Relaxed point defects in BaSr2Nb6F20 (C2/c)

Each is one defect in a periodic cell, named by the atoms that it adds and removes. Nearby atoms may have rearranged, and its site needn't be the most stable one. Unless it was free, the lattice is the bulk crystal's, which may come from another functional.

One Nb vacancy (Ba6F120Nb35Sr12, net moment 1 μB), relaxed in r2SCAN:
173
Lattice="-14.3484 0 -0.0335 21.5225 -12.44 0.0503 14.3009 0 16.0957" pbc="T T T"
F 10.037 -11.507 0.026
F 2.237 -1.93 0.019
F 13.88 -11.08 0.13
F 5.083 -10.447 0.127
F 16.617 -10.117 0.056
F 7.874 -9.55 0.072
F -2.131 -6.284 0.086
F 4.521 -5.078 0.07
F -0.549 -2.819 0.071
F -9.235 -2.233 0.052
F -2.713 -0.861 0.113
F 11.652 -9.151 0.154
Nb 7.825 -5.672 1.115
Nb -5.955 -2.986 1.087
Nb 8.342 -11.229 1.193
Nb 14.954 -9.679 1.218
Nb 1.133 -6.99 1.154
Nb 5.778 -3.862 1.18
Nb 0.58 -1.466 1.176
Nb 20.069 -12.075 1.27
Nb 12.883 -7.889 1.251
F 9.089 -4.515 2.381
F -7.554 -2.517 2.409
F 1.854 -0.33 2.434
F 6.732 -10.703 2.458
F 13.301 -9.534 2.549
F 16.177 -8.507 2.487
F -0.464 -6.509 2.46
F 6.177 -5.513 2.457
F -1.062 -1.289 2.519
F 15.639 -11.049 2.643
F 9.32 -10.048 2.623
F 8.478 -6.998 2.58
F 2.099 -5.82 2.59
F 1.256 -2.817 2.637
F -5.001 -1.802 2.55
F 18.6 -11.87 2.747
F 11.445 -7.659 2.73
F 4.325 -3.646 2.68
F 11.955 -12.368 3.279
F 4.749 -8.228 3.302
F -2.377 -3.986 3.381
Sr 17.558 -10.055 4.032
Sr 4.047 -5.949 4.045
Sr 3.281 -1.856 3.981
Ba -7.127 -0.371 3.997
Sr 10.431 -5.897 4.084
Sr -3.125 -1.719 4.129
Sr 11.18 -10.089 4.163
Ba 7.27 -8.653 4.158
Ba 0.044 -4.45 4.209
F 9.763 -8.15 4.815
F 16.867 -12.359 4.871
F 2.58 -4.085 4.851
F 24.43 -12.126 5.225
F 21.979 -11.257 5.154
F 19.55 -10.335 5.316
F 17.341 -7.766 5.423
F 10.17 -3.573 5.415
F 5.928 -6.897 5.519
F 5.153 -1.726 5.546
F 13.136 -11.154 5.603
F 12.321 -5.9 5.612
F 8.286 -5.464 5.636
F 7.704 -2.479 5.631
F 15.474 -9.646 5.668
F 14.863 -6.666 5.667
F 5.419 -4.421 5.714
F 12.602 -8.642 5.758
F -1.11 -2.789 5.855
F 1.202 -1.416 5.944
F -1.77 -0.345 5.994
Nb 23.15 -11.916 6.78
Nb 20.69 -11.052 6.824
F 9.581 -10.188 6.907
F 21.326 -9.234 6.917
Nb 15.901 -7.984 6.929
Nb 8.723 -3.81 6.902
Nb 13.851 -9.798 7.034
Nb 13.289 -7.112 7.022
Nb 6.644 -5.597 6.993
Nb 6.126 -2.904 6.979
Nb -0.439 -1.359 7.252
F 17.168 -9.217 8.012
F 16.566 -6.334 7.994
F 9.976 -5.047 7.999
F 9.429 -2.186 7.978
F 14.992 -11.143 8.14
F 7.721 -6.959 8.139
F 13.828 -5.407 8.092
F 6.662 -1.222 8.072
F 12.23 -10.243 8.25
F 11.621 -7.354 8.233
F 5.014 -6.012 8.205
F 4.45 -3.097 8.19
F 2.797 -0.119 8.316
F 19.427 -10.774 8.435
F 0.701 -2.523 8.484
F -2.031 -1.528 8.513
F 22.04 -11.118 8.655
Nb 15.503 -9.45 9.227
Nb 14.939 -6.772 9.205
Nb 8.291 -5.277 9.189
Nb 7.779 -2.588 9.174
Nb 12.889 -8.594 9.308
Nb 5.698 -4.368 9.27
Nb 1.193 -0.712 9.486
Nb 20.286 -12.288 9.568
F 9.027 -3.758 10.445
F 16.181 -7.909 10.493
F 6.707 -5.726 10.528
F 6.145 -2.708 10.533
F 13.932 -9.906 10.58
F 13.303 -6.921 10.567
F 9.247 -6.538 10.577
F 15.639 -5.393 10.616
F 8.527 -1.241 10.597
F 16.49 -10.621 10.662
F 2.077 -2.104 10.684
F -0.395 -1.338 10.741
F -2.784 -0.339 10.749
F 23.307 -11.78 10.828
F 11.45 -8.841 10.811
F 4.254 -4.572 10.775
F 20.564 -10.811 10.902
F 18.998 -8.259 11.323
F 11.903 -4.161 11.275
F 4.798 -0.037 11.352
Ba 21.486 -8.005 11.94
Sr 10.467 -2.269 12.032
Sr 11.181 -6.472 12.06
Sr 17.563 -6.4 12.122
Ba 14.371 -3.671 12.055
Sr 4.05 -2.297 12.135
Ba 28.81 -12.025 12.186
Sr 18.38 -10.536 12.21
Sr 24.881 -10.69 12.267
F 23.918 -8.444 12.713
F 16.846 -4.111 12.875
F 9.756 -0.022 12.88
F 10.197 -4.691 13.384
F 17.358 -8.72 13.51
F 19.549 -6.512 13.521
F 13.145 -5.428 13.515
F 3.047 -0.525 13.511
F 8.368 -2.799 13.63
F 12.331 -2.318 13.576
F 6.021 -1.305 13.555
F 26.77 -10.704 13.709
F 20.35 -9.504 13.657
F 15.487 -6.871 13.694
F 22.098 -5.862 13.677
F 5.447 -3.812 13.704
F 14.89 -1.638 13.749
F 19.783 -12.037 13.792
F 22.707 -11.064 13.755
F 29.269 -9.894 13.789
F 12.557 -7.928 13.768
Nb 8.764 -4.483 14.891
Nb 15.903 -8.508 14.996
Nb 13.822 -6.728 15.013
Nb 20.509 -5.355 14.987
Nb 6.719 -2.671 14.972
Nb 13.282 -1.138 15.044
Nb 1.555 -0.295 14.973
Nb 21.044 -10.9 15.065
Nb 27.659 -9.416 15.098
F 23.758 -6.125 16.015
F 10.023 -3.248 15.988
F 17.133 -7.249 16.084
F 21.002 -7.028 16.106
F 14.933 -5.342 16.095
F 7.837 -1.304 16.073
